Relaxed structures: HfNi4Al3

One point defect at a time was put into HfNi4Al3: Ni vacancy (next to 5 Al, 3 Hf and 6 Ni); Ni-on-Hf antisite. The perfect cell has 32 atoms. Its lattice was held, and the atoms relaxed.

A neutral Ni vacancy (next to 5 Al, 3 Hf and 6 Ni) in HfNi4Al3 (R-3m), 32-atom cell, relaxed in r2SCAN:
{"group": "R3m", "cell": {"a": 8.306, "c": 20.623}, "sites": [["Al", "3a", 0, 0, 0.2524], ["Al", "3a", 0, 0, 0.7429], ["Al", "3a", 0, 0, 0.9965], ["Al", "9b", 0.0009, 0.5005, 0.9991], ["Al", "9b", 0.0021, 0.501, 0.254], ["Al", "9b", 0.0059, 0.5029, 0.749], ["Hf", "3a", 0, 0, 0.4993], ["Hf", "9b", 0.0176, 0.5088, 0.5013], ["Ni", "3a", 0, 0, 0.1282], ["Ni", "3a", 0, 0, 0.3736], ["Ni", "3a", 0, 0, 0.6247], ["Ni", "9b", 0.0006, 0.5003, 0.1174], ["Ni", "9b", 0.005, 0.5025, 0.8788], ["Ni", "9b", 0.167, 0.334, 0.9613], ["Ni", "9b", 0.1692, 0.3384, 0.7066]]}

A neutral Ni vacancy (next to 5 Al, 3 Hf and 6 Ni) in HfNi4Al3 (R-3m), 32-atom cell, relaxed in PBEsol:
{"group": "R3m", "cell": {"a": 8.297, "c": 20.543}, "sites": [["Al", "3a", 0, 0, 0.004], ["Al", "3a", 0, 0, 0.2563], ["Al", "3a", 0, 0, 0.748], ["Al", "9b", 0.1671, 0.3341, 0.3342], ["Al", "9b", 0.1674, 0.3347, 0.0801], ["Al", "9b", 0.1697, 0.3395, 0.5839], ["Hf", "3a", 0, 0, 0.5007], ["Hf", "9b", 0.1754, 0.3507, 0.832], ["Ni", "3a", 0, 0, 0.3751], ["Ni", "3a", 0, 0, 0.6266], ["Ni", "3a", 0, 0, 0.8715], ["Ni", "9b", 0.0009, 0.5004, 0.3719], ["Ni", "9b", 0.005, 0.5025, 0.6268], ["Ni", "9b", 0.1672, 0.3343, 0.2156], ["Ni", "9b", 0.1691, 0.3382, 0.4549]]}

A neutral Ni-on-Hf antisite in HfNi4Al3 (R-3m), 32-atom cell, relaxed in r2SCAN:
{"group": "R-3m", "cell": {"a": 8.306, "c": 20.623}, "sites": [["Al", "3b", 0, 0, 0.5], ["Al", "6c", 0, 0, 0.2464], ["Al", "9d", 0, 0.5, 0.5], ["Al", "18h", 0.0096, 0.5048, 0.7509], ["Hf", "9e", 0, 0.5, 0], ["Ni", "3a", 0, 0, 0], ["Ni", "6c", 0, 0, 0.1259], ["Ni", "6c", 0, 0, 0.3835], ["Ni", "18h", 0.002, 0.501, 0.1271], ["Ni", "18h", 0.0092, 0.5046, 0.6228]]}

A neutral Ni-on-Hf antisite in HfNi4Al3 (R-3m), 32-atom cell, relaxed in PBEsol:
{"group": "R-3m", "cell": {"a": 8.297, "c": 20.543}, "sites": [["Al", "3b", 0, 0, 0.5], ["Al", "6c", 0, 0, 0.2469], ["Al", "9d", 0, 0.5, 0.5], ["Al", "18h", 0.0098, 0.5049, 0.7504], ["Hf", "9e", 0, 0.5, 0], ["Ni", "3a", 0, 0, 0], ["Ni", "6c", 0, 0, 0.1258], ["Ni", "6c", 0, 0, 0.383], ["Ni", "18h", 0.0021, 0.5011, 0.1272], ["Ni", "18h", 0.0086, 0.5043, 0.623]]}
